Relaxed structures from a DFT study of these cases:
- the reaction C4H4N* + H2O → pyrrole + OH* at a full inhibitor layer of pyrrole (bound by pyrrole → C4H4N* + ½ H2; 4.0 per nm²) on bare Cu(111)
- H2O adsorbed on a full inhibitor layer of pyrrole (bound by pyrrole → C4H4N* + ½ H2; 4.0 per nm²) on bare Cu(111)

They can include metastable forms and reference structures, such as a clean host or a free molecule. Learned potentials proposed many of the starting structures, and made any amorphous part.

A slab (C24Cu108H24N6), relaxed in r2SCAN+rVV10 with the first 54 atoms held:
162
Lattice="13.0813 0 0 -6.5407 11.3288 0 0 0 27.5" pbc="T T F"
Cu 2.907 0 6
Cu 7.267 0 6
Cu 11.628 0 6
Cu 0.727 1.259 6
Cu 5.087 1.259 6
Cu 9.448 1.259 6
Cu -1.454 2.518 6
Cu 2.907 2.518 6
Cu 7.267 2.518 6
Cu 0.727 3.776 6
Cu 5.087 3.776 6
Cu 9.448 3.776 6
Cu -1.454 5.035 6
Cu 2.907 5.035 6
Cu 7.267 5.035 6
Cu -3.634 6.294 6
Cu 0.727 6.294 6
Cu 5.087 6.294 6
Cu -1.454 7.553 6
Cu 2.907 7.553 6
Cu 7.267 7.553 6
Cu -3.634 8.811 6
Cu 0.727 8.811 6
Cu 5.087 8.811 6
Cu -5.814 10.07 6
Cu -1.453 10.07 6
Cu 2.907 10.07 6
Cu 1.454 0 8.055
Cu 5.814 0 8.055
Cu 10.174 0 8.055
Cu -0.727 1.259 8.055
Cu 3.634 1.259 8.055
Cu 7.994 1.259 8.055
Cu 1.454 2.518 8.055
Cu 5.814 2.518 8.055
Cu 10.174 2.518 8.055
Cu -0.727 3.776 8.055
Cu 3.634 3.776 8.055
Cu 7.994 3.776 8.055
Cu -2.907 5.035 8.055
Cu 1.454 5.035 8.055
Cu 5.814 5.035 8.055
Cu -0.727 6.294 8.055
Cu 3.634 6.294 8.055
Cu 7.994 6.294 8.055
Cu -2.907 7.553 8.055
Cu 1.454 7.553 8.055
Cu 5.814 7.553 8.055
Cu -5.087 8.811 8.055
Cu -0.727 8.811 8.055
Cu 3.634 8.811 8.055
Cu -2.907 10.07 8.055
Cu 1.454 10.07 8.055
Cu 5.814 10.07 8.055
Cu 6.52 3.755 10.047
Cu 13.055 0.005 10.135
Cu 2.17 1.244 10.096
Cu 6.527 1.222 10.103
Cu -0.004 2.487 10.111
Cu 4.351 2.481 10.103
Cu 8.731 2.493 10.106
Cu 10.895 3.74 10.133
Cu 2.165 3.761 10.073
Cu -0.025 5.044 10.119
Cu 4.34 5.031 10.056
Cu 8.716 5.022 10.095
Cu -2.223 6.259 10.134
Cu 2.145 6.294 10.129
Cu 6.53 6.304 10.08
Cu -0.002 7.522 10.093
Cu 8.717 7.532 10.081
Cu 4.335 7.554 10.101
Cu -2.157 8.814 10.081
Cu 2.182 8.814 10.106
Cu 6.543 8.775 10.092
Cu -4.354 10.076 10.062
Cu -0.005 10.074 10.124
Cu 4.362 10.053 10.133
Cu 8.728 0.013 10.157
Cu 10.902 1.22 10.169
Cu -2.166 11.321 10.158
Cu 7.205 2.532 12.033
Cu 7.178 4.985 12.029
Cu -3.613 8.83 12.029
Cu -5.762 10.014 12.034
Cu 2.894 2.543 12.112
Cu 0.733 3.791 12.066
Cu 5.042 3.791 12.088
Cu 9.357 3.826 12.136
Cu 2.911 5.014 12.085
Cu 5.052 6.244 12.082
Cu -1.496 7.521 12.069
Cu 5.163 8.693 12.129
Cu 0.698 8.771 12.07
Cu 2.863 10.033 12.144
Cu -3.623 11.312 12.14
Cu 7.299 0.012 12.174
Cu 0.776 1.21 12.197
Cu 5.037 1.317 12.224
Cu -1.364 2.49 12.153
Cu -1.494 5.01 12.185
Cu 9.405 6.292 12.239
Cu 2.904 7.529 12.175
Cu 7.303 7.503 12.178
Cu -1.469 10.013 12.241
Cu 9.466 1.305 12.253
Cu 0.706 6.278 12.257
Cu 5.116 11.221 12.266
N 8.161 6.905 13.916
N 1.359 1.197 14.044
N 6.883 0.09 14.142
N 9.928 2.135 14.053
N 4.689 10.341 14.063
N 0.678 6.318 14.174
C 6.051 1.185 14.261
C 11.281 2.332 14.278
C 9.334 3.365 14.26
H -3.483 8.433 14.321
C 5.243 9.09 14.267
C 3.33 10.189 14.272
C -0.466 10.317 14.315
H 11.933 1.479 14.415
H 6.471 2.176 14.379
H 1.54 3.309 14.381
H 8.263 3.442 14.384
H 6.685 5.404 14.352
H 6.31 8.971 14.408
H 2.697 11.058 14.393
C 4.719 0.797 14.491
H -1.207 7.27 14.536
H -0.033 9.334 14.46
H -5.251 10.444 14.535
C -1.802 10.7 14.529
C -1.546 3.675 14.636
C 10.293 4.335 14.626
H 2.536 5.361 14.626
C 4.245 8.153 14.609
C 3.023 8.854 14.614
C -4.196 7.742 14.749
H 3.895 1.431 14.791
C 1.591 2.319 14.812
C 7.374 6.135 14.759
C 1.435 0.122 14.899
H 4.413 7.133 14.919
H 2.067 8.467 14.941
H -2.614 10.084 14.875
H -0.603 4.083 14.97
H -2.991 5.345 14.953
C 1.641 5.825 15.021
C -0.306 6.855 14.972
C 1.794 1.961 16.131
C 7.597 6.478 16.073
C 8.572 7.507 16.068
C 1.696 0.551 16.186
C 1.278 6.045 16.336
C 0.026 6.707 16.305
H 7.119 6.042 16.937
H -4.087 8.009 16.925
H 1.969 2.639 16.952
H -4.75 11.252 17.059
H 1.845 5.768 17.212
H -0.565 7.023 17.15

A slab (C24Cu108H26N6O), relaxed in r2SCAN+rVV10 with the first 54 atoms held:
165
Lattice="13.0813 0 0 -6.5407 11.3288 0 0 0 27.5" pbc="T T F"
Cu 2.907 0 6
Cu 7.267 0 6
Cu 11.628 0 6
Cu 0.727 1.259 6
Cu 5.087 1.259 6
Cu 9.448 1.259 6
Cu -1.454 2.518 6
Cu 2.907 2.518 6
Cu 7.267 2.518 6
Cu 0.727 3.776 6
Cu 5.087 3.776 6
Cu 9.448 3.776 6
Cu -1.454 5.035 6
Cu 2.907 5.035 6
Cu 7.267 5.035 6
Cu -3.634 6.294 6
Cu 0.727 6.294 6
Cu 5.087 6.294 6
Cu -1.454 7.553 6
Cu 2.907 7.553 6
Cu 7.267 7.553 6
Cu -3.634 8.811 6
Cu 0.727 8.811 6
Cu 5.087 8.811 6
Cu -5.814 10.07 6
Cu -1.453 10.07 6
Cu 2.907 10.07 6
Cu 1.454 0 8.055
Cu 5.814 0 8.055
Cu 10.174 0 8.055
Cu -0.727 1.259 8.055
Cu 3.634 1.259 8.055
Cu 7.994 1.259 8.055
Cu 1.454 2.518 8.055
Cu 5.814 2.518 8.055
Cu 10.174 2.518 8.055
Cu -0.727 3.776 8.055
Cu 3.634 3.776 8.055
Cu 7.994 3.776 8.055
Cu -2.907 5.035 8.055
Cu 1.454 5.035 8.055
Cu 5.814 5.035 8.055
Cu -0.727 6.294 8.055
Cu 3.634 6.294 8.055
Cu 7.994 6.294 8.055
Cu -2.907 7.553 8.055
Cu 1.454 7.553 8.055
Cu 5.814 7.553 8.055
Cu -5.087 8.811 8.055
Cu -0.727 8.811 8.055
Cu 3.634 8.811 8.055
Cu -2.907 10.07 8.055
Cu 1.454 10.07 8.055
Cu 5.814 10.07 8.055
Cu 6.534 3.761 10.045
Cu 6.538 1.237 10.098
Cu 2.196 1.265 10.095
Cu 10.877 1.266 10.102
Cu -0.029 2.497 10.085
Cu 4.346 2.49 10.125
Cu 8.741 2.502 10.109
Cu 2.195 3.748 10.081
Cu -0.019 5.012 10.092
Cu 4.353 5.04 10.077
Cu 8.728 5.011 10.126
Cu -2.215 6.249 10.15
Cu 2.145 6.283 10.14
Cu 6.527 6.31 10.098
Cu -0.017 7.513 10.063
Cu 8.714 7.53 10.086
Cu 4.332 7.561 10.144
Cu -2.174 8.812 10.073
Cu 2.186 8.782 10.085
Cu -4.39 10.074 10.088
Cu -0.006 10.064 10.092
Cu 4.356 10.053 10.095
Cu -2.161 11.313 10.131
Cu 2.162 11.305 10.138
Cu 6.541 11.301 10.084
Cu 10.903 3.762 10.197
Cu 6.55 8.792 10.178
Cu 11.634 0.009 12.038
Cu 0.753 1.237 12.05
Cu 7.248 2.545 12.038
Cu 0.763 3.724 12.039
Cu 7.204 4.991 12.043
Cu 0.707 8.76 12.012
Cu -3.627 8.854 12.024
Cu 2.926 0.002 12.1
Cu 5.092 3.795 12.072
Cu 2.912 5.005 12.083
Cu 5.062 6.298 12.137
Cu -1.493 7.576 12.053
Cu 2.902 9.979 12.126
Cu 9.405 1.181 12.154
Cu 5.089 1.291 12.184
Cu -1.378 2.484 12.228
Cu 9.427 3.777 12.23
Cu 0.662 6.256 12.18
Cu 9.411 6.3 12.222
Cu 2.816 7.469 12.24
Cu 7.295 7.512 12.206
Cu 5.121 8.831 12.178
Cu -1.478 10.022 12.213
Cu -5.781 10.1 12.231
Cu 0.716 11.302 12.176
Cu 2.919 2.502 12.253
Cu -1.436 5.002 12.258
N -0.43 5.788 13.893
N 8.338 6.874 13.934
N -0.083 11.236 13.959
N 9.645 1.389 14.142
C 11.019 1.459 14.24
N 2.776 2.668 14.166
H -1.997 7.226 14.222
H 11.609 0.553 14.342
C 9.197 2.68 14.33
H -3.713 8.711 14.336
N 4.663 8.962 14.264
H -0.224 9.117 14.276
C 3.32 9.305 14.262
O 6.98 10.264 14.303
H 6.076 1.964 14.424
H 1.191 4.477 14.434
H 7.31 5.044 14.387
C 4.723 7.603 14.422
C 2.532 8.143 14.445
H 6.085 9.809 14.407
C -0.716 10.075 14.368
H 3.01 10.341 14.399
C 5.738 0.94 14.516
C 11.45 2.778 14.478
H 8.141 2.864 14.475
C 10.263 3.57 14.537
C 3.431 7.054 14.533
H 1.169 1.314 14.571
H 4.345 4.061 14.569
C -1.136 6.721 14.64
H 5.674 7.112 14.594
H 1.476 8.098 14.671
H -0.643 3.084 14.786
C 0.514 5.256 14.757
C 7.77 5.941 14.787
H 3.176 6.036 14.787
C -4.272 7.883 14.759
H -5.479 9.688 14.777
H 10.198 4.6 14.858
C 1.839 2.066 14.968
C 3.512 3.498 14.974
C -1.773 10.388 15.239
C 4.711 0.449 15.326
H -2.377 9.675 15.778
H 4.025 1.042 15.908
C -0.656 6.771 15.929
C 0.403 5.834 16.002
C 7.869 6.35 16.096
C 8.541 7.599 16.081
C 1.971 2.513 16.272
C 3.046 3.432 16.276
H -1.039 7.389 16.727
H 1.009 5.594 16.861
H -4.273 8.202 16.936
H 7.507 5.817 16.962
H 1.372 2.205 17.116
H 3.445 3.966 17.126

A slab (C24Cu108H26N6O), relaxed in r2SCAN+rVV10 with the first 54 atoms held:
165
Lattice="13.0813 0 0 -6.5407 11.3288 0 0 0 27.5" pbc="T T F"
Cu 2.907 0 6
Cu 7.267 0 6
Cu 11.628 0 6
Cu 0.727 1.259 6
Cu 5.087 1.259 6
Cu 9.448 1.259 6
Cu -1.454 2.518 6
Cu 2.907 2.518 6
Cu 7.267 2.518 6
Cu 0.727 3.776 6
Cu 5.087 3.776 6
Cu 9.448 3.776 6
Cu -1.454 5.035 6
Cu 2.907 5.035 6
Cu 7.267 5.035 6
Cu -3.634 6.294 6
Cu 0.727 6.294 6
Cu 5.087 6.294 6
Cu -1.454 7.553 6
Cu 2.907 7.553 6
Cu 7.267 7.553 6
Cu -3.634 8.811 6
Cu 0.727 8.811 6
Cu 5.087 8.811 6
Cu -5.814 10.07 6
Cu -1.453 10.07 6
Cu 2.907 10.07 6
Cu 1.454 0 8.055
Cu 5.814 0 8.055
Cu 10.174 0 8.055
Cu -0.727 1.259 8.055
Cu 3.634 1.259 8.055
Cu 7.994 1.259 8.055
Cu 1.454 2.518 8.055
Cu 5.814 2.518 8.055
Cu 10.174 2.518 8.055
Cu -0.727 3.776 8.055
Cu 3.634 3.776 8.055
Cu 7.994 3.776 8.055
Cu -2.907 5.035 8.055
Cu 1.454 5.035 8.055
Cu 5.814 5.035 8.055
Cu -0.727 6.294 8.055
Cu 3.634 6.294 8.055
Cu 7.994 6.294 8.055
Cu -2.907 7.553 8.055
Cu 1.454 7.553 8.055
Cu 5.814 7.553 8.055
Cu -5.087 8.811 8.055
Cu -0.727 8.811 8.055
Cu 3.634 8.811 8.055
Cu -2.907 10.07 8.055
Cu 1.454 10.07 8.055
Cu 5.814 10.07 8.055
Cu 6.524 3.766 10.045
Cu 6.543 1.235 10.073
Cu 2.171 1.25 10.095
Cu -0.019 2.497 10.091
Cu 4.332 2.491 10.118
Cu 8.738 2.501 10.1
Cu 2.18 3.739 10.104
Cu 10.895 3.742 10.138
Cu -0.015 5.037 10.11
Cu 4.344 5.025 10.063
Cu 8.716 5.028 10.098
Cu -2.217 6.257 10.137
Cu 2.155 6.293 10.143
Cu 6.534 6.314 10.086
Cu 0.003 7.513 10.088
Cu 4.336 7.547 10.091
Cu 8.721 7.537 10.086
Cu -2.168 8.8 10.058
Cu 2.191 8.799 10.108
Cu 6.56 8.799 10.139
Cu 4.343 10.048 10.129
Cu -4.382 10.075 10.092
Cu 0.014 10.065 10.094
Cu -2.181 11.32 10.09
Cu 8.708 0.017 10.175
Cu 10.892 1.217 10.166
Cu 6.511 11.306 10.151
Cu 7.219 2.538 12.026
Cu 7.188 4.994 12.041
Cu -3.587 8.837 12.036
Cu 0.739 1.249 12.112
Cu 5.105 1.255 12.109
Cu 0.725 3.773 12.064
Cu 5.068 3.759 12.104
Cu 9.368 3.834 12.136
Cu 2.924 4.996 12.084
Cu 5.062 6.231 12.073
Cu -1.483 7.538 12.068
Cu 5.139 8.693 12.097
Cu 0.698 8.763 12.057
Cu -1.465 10.031 12.102
Cu 2.805 10.06 12.148
Cu -3.592 11.319 12.107
Cu 7.21 0.013 12.205
Cu -1.383 2.471 12.166
Cu -1.487 5.01 12.178
Cu 0.703 6.262 12.242
Cu 9.417 6.306 12.245
Cu 2.911 7.522 12.223
Cu 7.316 7.522 12.184
Cu -5.748 10.077 12.187
Cu 5.059 11.205 12.246
Cu 9.426 1.295 12.257
Cu 2.924 2.5 12.255
N 8.227 6.978 13.915
N 6.56 0.048 14.034
N 2.556 1.788 14.035
N 9.867 2.131 14.055
N 4.579 10.145 14.144
N 0.6 6.179 14.153
C 4.953 8.812 14.234
O -5.728 10.275 14.227
C 11.216 2.317 14.305
C 9.282 3.366 14.258
H 6.736 5.485 14.349
H -3.382 8.492 14.348
H -0.396 9.285 14.291
C 3.203 10.158 14.293
H 4.164 0.407 14.399
H 11.857 1.457 14.447
H 8.21 3.456 14.355
C 3.825 7.988 14.449
H 5.985 8.539 14.411
H 0.845 2.965 14.483
H -1.224 7.245 14.52
C 2.705 8.849 14.486
H 2.685 11.092 14.473
H 6.81 2.092 14.598
C 10.24 4.322 14.649
H 2.349 5.028 14.602
H 6.528 10.668 14.554
C 3.224 0.813 14.743
C -1.608 3.652 14.686
H 3.844 6.947 14.736
H -4.99 10.738 14.685
C 1.477 2.155 14.803
C 7.46 6.181 14.758
C -4.064 7.752 14.752
H 1.697 8.579 14.766
C -0.363 10.262 14.754
C 6.575 1.092 14.928
H -0.68 4.071 15.047
H -3.036 5.334 14.972
C 1.491 5.558 14.996
C -0.374 6.733 14.953
C 2.582 0.583 15.954
C 1.463 1.449 15.992
C 7.758 6.449 16.073
C 8.762 7.451 16.069
C -0.563 10.593 16.08
C 6.234 0.649 16.191
C 1.096 5.721 16.31
C -0.102 6.477 16.282
H -3.621 11.237 16.725
H 0.752 1.566 16.796
H 7.313 5.978 16.936
H -3.845 7.902 16.927
H -0.835 9.909 16.869
H 6.163 1.256 17.08
H -0.701 6.784 17.126
H 1.605 5.338 17.181

A slab (C24Cu108H24N6), relaxed in r2SCAN+rVV10 with the first 54 atoms held:
162
Lattice="13.0813 0 0 -6.5407 11.3288 0 0 0 27.5" pbc="T T F"
Cu 2.907 0 6
Cu 7.267 0 6
Cu 11.628 0 6
Cu 0.727 1.259 6
Cu 5.087 1.259 6
Cu 9.448 1.259 6
Cu -1.454 2.518 6
Cu 2.907 2.518 6
Cu 7.267 2.518 6
Cu 0.727 3.776 6
Cu 5.087 3.776 6
Cu 9.448 3.776 6
Cu -1.454 5.035 6
Cu 2.907 5.035 6
Cu 7.267 5.035 6
Cu -3.634 6.294 6
Cu 0.727 6.294 6
Cu 5.087 6.294 6
Cu -1.454 7.553 6
Cu 2.907 7.553 6
Cu 7.267 7.553 6
Cu -3.634 8.811 6
Cu 0.727 8.811 6
Cu 5.087 8.811 6
Cu -5.814 10.07 6
Cu -1.453 10.07 6
Cu 2.907 10.07 6
Cu 1.454 0 8.055
Cu 5.814 0 8.055
Cu 10.174 0 8.055
Cu -0.727 1.259 8.055
Cu 3.634 1.259 8.055
Cu 7.994 1.259 8.055
Cu 1.454 2.518 8.055
Cu 5.814 2.518 8.055
Cu 10.174 2.518 8.055
Cu -0.727 3.776 8.055
Cu 3.634 3.776 8.055
Cu 7.994 3.776 8.055
Cu -2.907 5.035 8.055
Cu 1.454 5.035 8.055
Cu 5.814 5.035 8.055
Cu -0.727 6.294 8.055
Cu 3.634 6.294 8.055
Cu 7.994 6.294 8.055
Cu -2.907 7.553 8.055
Cu 1.454 7.553 8.055
Cu 5.814 7.553 8.055
Cu -5.087 8.811 8.055
Cu -0.727 8.811 8.055
Cu 3.634 8.811 8.055
Cu -2.907 10.07 8.055
Cu 1.454 10.07 8.055
Cu 5.814 10.07 8.055
Cu 6.52 3.755 10.047
Cu 13.055 0.004 10.135
Cu 2.17 1.244 10.096
Cu 6.527 1.223 10.103
Cu -0.003 2.486 10.111
Cu 4.352 2.481 10.102
Cu 8.731 2.493 10.106
Cu 10.895 3.74 10.133
Cu 2.165 3.761 10.073
Cu -0.026 5.043 10.119
Cu 4.34 5.031 10.056
Cu 8.716 5.022 10.095
Cu -2.223 6.258 10.132
Cu 2.145 6.294 10.129
Cu 6.53 6.304 10.081
Cu -0.002 7.522 10.093
Cu 8.717 7.532 10.08
Cu 4.335 7.554 10.101
Cu -2.157 8.814 10.081
Cu 2.181 8.814 10.106
Cu 6.543 8.775 10.092
Cu -4.353 10.076 10.062
Cu -0.005 10.074 10.124
Cu 4.362 10.053 10.133
Cu 8.728 0.013 10.157
Cu 10.902 1.22 10.169
Cu -2.166 11.321 10.159
Cu 7.206 2.533 12.033
Cu 7.179 4.987 12.032
Cu -3.613 8.829 12.029
Cu -5.762 10.014 12.033
Cu 2.894 2.544 12.11
Cu 0.734 3.79 12.066
Cu 5.043 3.791 12.089
Cu 9.357 3.826 12.137
Cu 2.911 5.014 12.085
Cu 5.051 6.244 12.082
Cu -1.497 7.52 12.068
Cu 5.163 8.693 12.128
Cu 0.697 8.771 12.069
Cu 2.862 10.032 12.142
Cu -3.622 11.312 12.141
Cu 7.297 0.013 12.174
Cu 0.776 1.21 12.197
Cu 5.037 1.318 12.224
Cu -1.363 2.49 12.154
Cu -1.494 5.008 12.186
Cu 9.405 6.293 12.235
Cu 2.903 7.529 12.176
Cu 7.304 7.504 12.179
Cu -1.47 10.011 12.242
Cu 9.466 1.303 12.253
Cu 0.704 6.277 12.256
Cu 5.115 11.22 12.268
N 8.134 6.907 13.922
N 1.356 1.186 14.044
N 6.879 0.089 14.141
N 9.924 2.123 14.058
N 4.68 10.336 14.062
N 0.671 6.316 14.174
C 6.041 1.18 14.264
C 11.277 2.325 14.276
C 9.328 3.353 14.257
H -3.499 8.424 14.327
C 5.237 9.086 14.266
C 3.321 10.18 14.27
C -0.465 10.312 14.312
H 11.932 1.475 14.42
H 6.456 2.173 14.383
H 1.537 3.295 14.399
H 8.257 3.429 14.386
H 6.665 5.399 14.356
H 6.304 8.97 14.406
H 2.687 11.047 14.393
C 4.711 0.785 14.494
H -1.213 7.271 14.536
H -0.028 9.331 14.457
H -5.256 10.429 14.518
C -1.803 10.688 14.529
C -1.551 3.672 14.62
C 10.285 4.33 14.609
H 2.526 5.353 14.626
C 4.241 8.146 14.608
C 3.017 8.844 14.612
H 3.885 1.415 14.795
C 1.583 2.301 14.822
C 7.371 6.114 14.765
C -4.195 7.716 14.756
C 1.428 0.104 14.891
H -3 5.34 14.933
H 4.412 7.127 14.918
H 2.063 8.455 14.94
H -2.612 10.068 14.875
H -0.609 4.084 14.951
C 1.631 5.817 15.021
C -0.313 6.852 14.972
C 1.78 1.933 16.14
C 7.637 6.416 16.081
C 8.614 7.442 16.077
C 1.683 0.522 16.183
C 1.266 6.032 16.336
C 0.016 6.697 16.305
H 7.183 5.954 16.945
H -4.017 7.917 16.935
H 1.95 2.604 16.967
H -4.767 11.216 17.051
H 1.831 5.75 17.212
H -0.577 7.012 17.15

A slab (C20Cu108H21N5O), relaxed in r2SCAN+rVV10 with the first 54 atoms held:
155
Lattice="13.0813 0 0 -6.5407 11.3288 0 0 0 27.5" pbc="T T F"
Cu 2.907 0 6
Cu 7.267 0 6
Cu 11.628 0 6
Cu 0.727 1.259 6
Cu 5.087 1.259 6
Cu 9.448 1.259 6
Cu -1.454 2.518 6
Cu 2.907 2.518 6
Cu 7.267 2.518 6
Cu 0.727 3.776 6
Cu 5.087 3.776 6
Cu 9.448 3.776 6
Cu -1.454 5.035 6
Cu 2.907 5.035 6
Cu 7.267 5.035 6
Cu -3.634 6.294 6
Cu 0.727 6.294 6
Cu 5.087 6.294 6
Cu -1.454 7.553 6
Cu 2.907 7.553 6
Cu 7.267 7.553 6
Cu -3.634 8.811 6
Cu 0.727 8.811 6
Cu 5.087 8.811 6
Cu -5.814 10.07 6
Cu -1.453 10.07 6
Cu 2.907 10.07 6
Cu 1.454 0 8.055
Cu 5.814 0 8.055
Cu 10.174 0 8.055
Cu -0.727 1.259 8.055
Cu 3.634 1.259 8.055
Cu 7.994 1.259 8.055
Cu 1.454 2.518 8.055
Cu 5.814 2.518 8.055
Cu 10.174 2.518 8.055
Cu -0.727 3.776 8.055
Cu 3.634 3.776 8.055
Cu 7.994 3.776 8.055
Cu -2.907 5.035 8.055
Cu 1.454 5.035 8.055
Cu 5.814 5.035 8.055
Cu -0.727 6.294 8.055
Cu 3.634 6.294 8.055
Cu 7.994 6.294 8.055
Cu -2.907 7.553 8.055
Cu 1.454 7.553 8.055
Cu 5.814 7.553 8.055
Cu -5.087 8.811 8.055
Cu -0.727 8.811 8.055
Cu 3.634 8.811 8.055
Cu -2.907 10.07 8.055
Cu 1.454 10.07 8.055
Cu 5.814 10.07 8.055
Cu 13.059 0.003 10.134
Cu 2.168 1.238 10.11
Cu 6.534 1.243 10.131
Cu 10.898 1.218 10.11
Cu 0.015 2.479 10.091
Cu 4.349 2.49 10.093
Cu 8.706 2.502 10.076
Cu 2.181 3.781 10.11
Cu 6.536 3.77 10.104
Cu 10.884 3.753 10.078
Cu -0.013 5.016 10.061
Cu 4.33 5.038 10.078
Cu 8.714 5.017 10.144
Cu -2.229 6.276 10.107
Cu 2.173 6.289 10.105
Cu 6.547 6.283 10.09
Cu -0.004 7.533 10.064
Cu 8.715 7.527 10.088
Cu 4.333 7.563 10.126
Cu -2.169 8.811 10.084
Cu 2.2 8.794 10.147
Cu 6.523 8.787 10.102
Cu -4.358 10.07 10.065
Cu -0.012 10.076 10.114
Cu 4.356 10.059 10.141
Cu 2.163 11.309 10.13
Cu -2.168 11.322 10.151
Cu -3.626 8.808 12.047
Cu -5.772 10.032 12.046
Cu 9.468 1.24 12.083
Cu -1.412 2.507 12.074
Cu 2.88 2.536 12.11
Cu 7.218 2.544 12.111
Cu 0.691 3.777 12.079
Cu 5.04 3.803 12.074
Cu 9.512 3.771 12.128
Cu -1.455 5.006 12.096
Cu 0.647 6.253 12.083
Cu 5.109 6.29 12.051
Cu -1.462 7.513 12.079
Cu 0.705 8.748 12.063
Cu -3.629 11.307 12.142
Cu 0.746 1.245 12.229
Cu 5.028 1.331 12.197
Cu 2.858 5.01 12.195
Cu 7.197 5.032 12.168
Cu -3.598 6.284 12.247
Cu 7.292 7.554 12.151
Cu 5.117 8.752 12.193
Cu -1.488 9.98 12.212
Cu 2.849 10.021 12.196
Cu 0.707 11.295 12.195
Cu 5.108 11.313 12.228
Cu 2.897 7.495 12.262
O 8.803 2.484 13.513
N 2.68 6.298 13.881
N 4.517 10.563 13.946
N 8.552 6.366 13.974
N 6.631 0.057 14.116
N 1.082 1.236 14.117
H 7.951 4.324 14.234
H 9.175 0.218 14.27
C 5.801 1.151 14.272
H 4.646 5.527 14.294
H 0.65 6.857 14.324
C -0.713 10.282 14.313
H 6.23 2.139 14.385
H 9.112 2.454 14.426
H 6.055 9.138 14.391
H -0.265 9.303 14.434
C 5.003 9.371 14.446
C 3.199 10.631 14.357
H 1.195 3.343 14.513
C 7.74 5.359 14.472
H -4.306 8.414 14.511
H -5.456 10.473 14.531
C 4.48 0.755 14.554
C 3.615 5.586 14.619
C 1.526 6.307 14.65
C -2.039 10.665 14.584
C 8.236 7.494 14.686
H 3.656 1.395 14.847
C 1.208 0.14 14.932
C 1.274 2.341 14.914
H -2.846 10.026 14.904
C 4.032 8.737 15.231
C 2.887 9.528 15.169
C 6.96 5.854 15.518
C 7.276 7.21 15.654
H 1.949 9.361 15.674
C 3.064 5.169 15.815
C 1.732 5.633 15.836
H 4.157 7.811 15.769
H 6.278 5.28 16.127
C 1.464 0.533 16.232
C 1.509 1.947 16.219
H 6.877 7.905 16.378
H 3.568 4.603 16.583
H 1.004 5.492 16.62
H 1.672 2.601 17.062
H -4.948 11.212 17.084
